Relaxed surfaces of ZnCZr3 (Pm-3m)

Miller indices refer to the conventional cell with roughly a = 4.5 Å. A slab's termination, or an adsorbate's site, needn't be the most stable one. Unless it was free, the lattice is the bulk crystal's, which may come from another functional.

A (100) slab (3 C, 3 Zn and 9 Zr atoms), relaxed in r2SCAN with the first 5 atoms held:
15
Lattice="4.5076 0 0 0 4.5076 0 0 0 26.269" pbc="T T F"
Zn 0 0 12.008
Zr 2.254 2.254 12.008
Zr 2.254 0 14.261
Zr 0 2.254 14.261
C 2.254 2.254 14.261
Zr 2.254 2.254 7.611
Zn 0 0 7.906
Zr 2.254 0 9.727
Zr 0 2.254 9.727
C 2.254 2.254 9.765
Zn 0 0 16.53
Zr 2.254 2.254 16.503
Zr 2.254 0 18.652
Zr 0 2.254 18.652
C 2.254 2.254 18.909

A (110) slab (5 C, 5 Zn and 15 Zr atoms), relaxed in r2SCAN with the first 13 atoms held:
25
Lattice="4.5076 0 0 0 6.3747 0 0 0 30.9367" pbc="T T F"
Zn 0 0 12.281
Zr 0 3.187 12.281
C 2.254 3.187 12.281
Zr 2.254 1.594 13.875
Zr 2.254 4.781 13.875
Zr 0 0 15.468
C 2.254 0 15.468
Zn 0 3.187 15.468
Zr 2.254 1.594 17.062
Zr 2.254 4.781 17.062
Zn 0 0 18.656
Zr 0 3.187 18.656
C 2.254 3.187 18.656
Zr 2.254 1.893 7.951
C 2.254 0.029 8.9
Zr 0 6.334 9.154
Zn 0 2.94 9.387
Zr 2.254 4.609 10.463
Zr 2.254 1.414 10.858
Zr 2.254 1.414 20.079
Zr 2.254 4.609 20.473
Zn 0 2.94 21.55
Zr 0 6.334 21.783
C 2.254 0.029 22.037
Zr 2.254 1.893 22.986

A (211) slab (6 C, 6 Zn and 18 Zr atoms), relaxed in r2SCAN with the first 10 atoms held:
30
Lattice="6.3747 0 0 0 7.8074 0 0 0 25.1212" pbc="T T F"
C 0 1.301 11.18
Zn 0 5.205 11.18
Zr 3.187 5.205 11.18
Zr 1.594 0 12.101
Zr 4.781 0 12.101
Zr 0 2.602 13.021
Zn 3.187 2.602 13.021
C 3.187 6.506 13.021
Zr 1.594 5.205 13.941
Zr 4.781 5.205 13.941
Zr 3.187 2.52 7.708
C 0 6.505 7.735
Zn 0 2.936 7.992
Zr 1.601 5.317 8.337
Zr 4.774 5.317 8.337
Zr 0 0.233 9.137
C 3.187 3.941 9.277
Zn 3.187 0.054 9.561
Zr 1.615 2.665 10.342
Zr 4.76 2.665 10.342
Zr 3.187 0.149 14.704
Zn 0 7.799 14.747
C 0 3.911 14.903
Zr 1.626 2.525 15.822
Zr 4.749 2.525 15.822
Zn 3.187 5.214 16.405
C 3.187 1.161 16.834
Zr 0 4.902 16.844
Zr 1.586 7.514 17.203
Zr 4.788 7.514 17.203

A (111) slab (12 C, 12 Zn and 36 Zr atoms), relaxed in r2SCAN with the first 22 atoms held:
60
Lattice="6.3747 0 0 0 11.0413 0 0 0 30.6148" pbc="T T F"
C 0 3.68 12.705
C 3.187 9.201 12.705
Zr 0 1.84 14.006
Zn 3.187 1.84 14.006
Zr 1.594 4.601 14.006
Zr 4.781 4.601 14.006
Zn 0 7.361 14.006
Zr 3.187 7.361 14.006
Zr 1.594 10.121 14.006
Zr 4.781 10.121 14.006
C 0 0 15.307
C 3.187 5.521 15.307
Zr 1.594 0.92 16.609
Zr 4.781 0.92 16.609
Zn 0 3.68 16.609
Zr 3.187 3.68 16.609
Zr 1.594 6.441 16.609
Zr 4.781 6.441 16.609
Zr 0 9.201 16.609
Zn 3.187 9.201 16.609
C 3.187 1.84 17.91
C 0 7.361 17.91
C 0 11.024 7.774
Zr 1.589 0.962 8.693
Zr 4.786 0.962 8.693
Zr 0 9.146 8.655
Zr 3.187 3.676 8.806
Zr 1.554 6.395 8.816
Zr 4.821 6.395 8.816
Zn 0 3.723 9.047
Zn 3.187 9.147 9.06
C 3.187 1.894 10.083
C 0 7.327 10.093
Zn 0 0.001 11.419
Zr 3.187 0.016 11.364
Zr 1.598 2.746 11.417
Zr 4.777 2.746 11.417
Zn 3.187 5.525 11.402
Zr 1.575 8.277 11.401
Zr 4.8 8.277 11.401
Zr 0 5.539 11.455
Zr 1.59 2.775 19.198
Zr 4.785 2.775 19.198
Zn 3.187 5.519 19.196
Zr 1.612 8.285 19.214
Zr 4.762 8.285 19.214
Zn 0 11.037 19.212
Zr 3.187 11.023 19.16
Zr 0 5.504 19.251
C 0 3.626 20.532
C 3.187 9.235 20.522
Zn 3.187 1.798 21.567
Zn 0 7.415 21.555
Zr 0 1.845 21.809
Zr 1.634 10.167 21.799
Zr 4.741 10.167 21.799
Zr 1.599 4.559 21.922
Zr 4.776 4.559 21.922
Zr 3.187 7.416 21.959
C 3.187 5.538 22.841

A (221) slab (14 C, 14 Zn and 42 Zr atoms), relaxed in r2SCAN with the first 24 atoms held:
70
Lattice="6.3747 0 0 0 19.1241 0 0 0 25.5177" pbc="T T F"
Zn 0 2.125 11.256
Zr 3.187 2.125 11.256
Zr 0 11.687 11.256
Zn 3.187 11.687 11.256
C 3.187 4.25 12.008
Zr 1.594 9.031 12.008
Zr 4.781 9.031 12.008
C 0 13.812 12.008
Zr 1.594 18.593 12.008
Zr 4.781 18.593 12.008
Zn 0 6.375 12.759
Zr 3.187 6.375 12.759
Zr 0 15.937 12.759
Zn 3.187 15.937 12.759
Zr 1.594 3.719 13.51
Zr 4.781 3.719 13.51
C 3.187 8.5 13.51
Zr 1.594 13.281 13.51
Zr 4.781 13.281 13.51
C 0 18.062 13.51
Zr 0 1.062 14.261
Zn 3.187 1.062 14.261
Zn 0 10.624 14.261
Zr 3.187 10.624 14.261
C 0.094 1.212 7.783
Zr 4.257 5.799 8.021
Zr 1.172 15.362 8.007
Zr 0.158 3.226 8.205
Zr 3.329 12.727 8.465
Zn 3.313 3.098 8.575
Zn 0.137 12.641 8.55
Zr 1.686 0.349 8.836
C 6.143 5.388 8.831
C 3.068 14.858 8.806
Zr 4.862 0.516 8.946
Zr 4.839 9.902 8.982
Zr 1.605 10.145 8.986
Zr 0.108 7.401 9.746
Zr 3.253 16.914 9.743
Zn 3.197 7.566 9.957
Zn 0.08 17.078 9.972
Zr 1.748 4.874 10.315
Zr 4.936 14.429 10.318
C 0.045 9.577 10.484
C 3.225 19.101 10.494
Zr 4.976 4.692 10.68
Zr 1.784 14.286 10.69
Zr 4.971 8.025 14.827
Zr 1.789 17.619 14.837
C 0.038 3.211 15.024
C 3.232 12.734 15.033
Zr 1.749 7.882 15.199
Zr 4.935 17.437 15.203
Zn 3.268 5.234 15.546
Zn 0.009 14.746 15.561
Zr 0.066 5.398 15.775
Zr 3.296 14.911 15.772
Zr 4.792 12.166 16.532
Zr 1.652 12.41 16.535
Zr 1.675 2.671 16.572
Zr 4.873 2.839 16.682
C 6.256 7.454 16.711
C 2.956 16.924 16.687
Zn 0.126 0.09 16.942
Zn 3.325 9.671 16.967
Zr 0.141 9.585 17.053
Zr 3.346 19.086 17.313
Zr 4.36 6.95 17.511
Zr 1.07 16.512 17.496
C 3.281 1.975 17.735

A (311) slab (16 C, 16 Zn and 48 Zr atoms), relaxed in r2SCAN with the first 22 atoms held:
80
Lattice="11.0413 0 0 -3.6804 12.2066 0 0 0 25.8727" pbc="T T F"
C 0 0 11.577
C -1.84 6.103 11.577
Zn 3.68 1.11 12.257
Zr 9.201 1.11 12.257
Zr 2.76 4.161 12.257
Zr 8.281 4.161 12.257
Zn 1.84 7.213 12.257
Zr 7.361 7.213 12.257
Zr 0.92 10.265 12.257
Zr 6.441 10.265 12.257
C 7.361 2.219 12.936
C 5.521 8.323 12.936
Zr 0.92 0.277 13.616
Zr 6.441 0.277 13.616
Zn 0 3.329 13.616
Zr 5.521 3.329 13.616
Zr -0.92 6.381 13.616
Zr 4.601 6.381 13.616
Zn -1.84 9.432 13.616
Zr 3.68 9.432 13.616
C 3.68 4.439 14.295
C 1.84 10.542 14.295
C 5.482 11.636 7.771
Zr 7.593 0.669 8.373
Zr 0.756 3.502 8.385
Zr -1.083 9.714 8.38
Zr 4.803 9.761 8.376
Zr 6.626 3.72 8.596
Zr 5.716 6.654 8.598
Zn 2.083 0.631 8.703
Zn 0.207 6.708 8.672
C 5.643 1.786 8.759
C 3.832 7.727 8.761
Zr 3.751 2.831 9.439
Zr 2.822 5.816 9.433
Zr 1.919 8.891 9.4
Zr 1.033 11.955 9.401
Zr 6.799 12.021 9.369
Zr 8.611 5.95 9.456
Zn 9.19 2.807 9.758
Zn 7.365 8.848 9.753
C 0.048 10.007 10.14
C 1.854 3.883 10.16
Zn 3.671 11.094 10.906
Zr 6.359 1.873 10.973
Zr 0.969 1.975 11.023
Zr 0.051 4.984 11.003
Zn 5.515 4.993 11.007
Zr -0.874 8.086 10.993
Zr 4.495 8.062 10.969
Zr -1.77 11.094 11.018
Zr 0.871 8.567 14.85
Zr 2.714 2.456 14.88
Zr 8.387 2.48 14.903
Zn 7.367 5.549 14.866
Zr 1.789 5.558 14.87
Zr 6.522 8.669 14.899
Zr -0.07 11.654 14.855
Zn 5.531 11.655 14.967
C 1.792 0.536 15.733
C -0.013 6.659 15.713
Zn 5.516 1.694 16.119
Zn 3.692 7.735 16.115
Zr 4.271 4.592 16.417
Zr -0.982 4.726 16.439
Zr -1.91 7.712 16.434
Zr -0.079 1.651 16.473
Zr 2.402 10.727 16.503
Zr -2.874 10.794 16.471
C 9.05 2.815 17.112
C 7.239 8.756 17.113
Zn 1.633 3.834 17.201
Zn -0.242 9.911 17.17
Zr 7.166 3.888 17.275
Zr 6.256 6.822 17.276
Zr 2.923 0.828 17.493
Zr 8.079 0.781 17.497
Zr 1.085 7.041 17.487
Zr 5.289 9.874 17.5
C 3.719 11.112 18.102

A (210) slab (6 C, 6 Zn and 18 Zr atoms), relaxed in r2SCAN with the first 10 atoms held:
30
Lattice="4.5076 0 0 0 10.0793 0 0 0 26.0872" pbc="T T F"
Zr 2.254 3.024 11.532
Zn 0 8.063 11.532
Zr 0 1.008 12.54
C 2.254 1.008 12.54
Zr 2.254 6.048 12.54
Zn 0 4.032 13.548
Zr 2.254 9.071 13.548
Zr 2.254 2.016 14.556
Zr 0 7.055 14.556
C 2.254 7.055 14.556
Zr 2.254 1.012 7.687
Zn 0 6.055 8
C 2.254 9.154 8.379
Zr 2.254 4.085 8.588
Zr 0 9.173 8.62
Zr 2.254 7.115 9.408
Zn 0 2.015 9.57
Zr 2.254 0.003 10.543
C 2.254 5.045 10.501
Zr 0 5.059 10.57
Zr 2.254 4.944 15.396
Zn 0 10.078 15.589
Zr 0 3.03 16.481
C 2.254 3.022 16.699
Zr 2.254 7.807 16.672
Zn 0 5.916 17.295
Zr 2.254 0.88 17.5
Zr 2.254 4.442 18.304
Zr 0 8.733 18.478
C 2.254 9.084 18.546

A (310) slab (8 C, 8 Zn and 24 Zr atoms), relaxed in r2SCAN with the first 15 atoms held:
40
Lattice="4.5076 0 0 0 14.2543 0 0 0 25.6907" pbc="T T F"
Zr 0 4.276 11.064
C 2.254 4.276 11.064
Zn 0 11.403 11.064
Zr 2.254 2.138 11.776
Zr 2.254 9.265 11.776
Zr 0 0 12.489
C 2.254 0 12.489
Zn 0 7.127 12.489
Zr 2.254 4.989 13.202
Zr 2.254 12.116 13.202
Zn 0 2.851 13.914
Zr 0 9.978 13.914
C 2.254 9.978 13.914
Zr 2.254 0.713 14.627
Zr 2.254 7.84 14.627
Zr 2.254 0.68 7.709
Zr 2.254 7.538 7.715
C 2.254 12.888 8.071
Zr 0 12.95 8.43
Zn 0 5.884 8.636
Zr 2.254 3.797 8.957
Zr 2.254 10.797 8.957
C 2.254 8.571 9.572
Zn 0 1.428 9.703
Zr 0 8.639 9.661
Zr 2.254 13.547 10.375
Zr 2.254 6.466 10.482
Zr 0 5.704 15.324
Zn 0 12.827 15.325
C 2.254 5.709 15.394
Zr 2.254 10.455 16.149
Zr 2.254 3.551 16.206
Zn 0 8.473 16.461
Zr 0 1.389 16.773
C 2.254 1.377 16.858
Zr 2.254 13.43 17.306
Zr 2.254 6.562 17.368
Zn 0 4.457 17.743
Zr 0 11.253 18.04
C 2.254 11.447 18.182
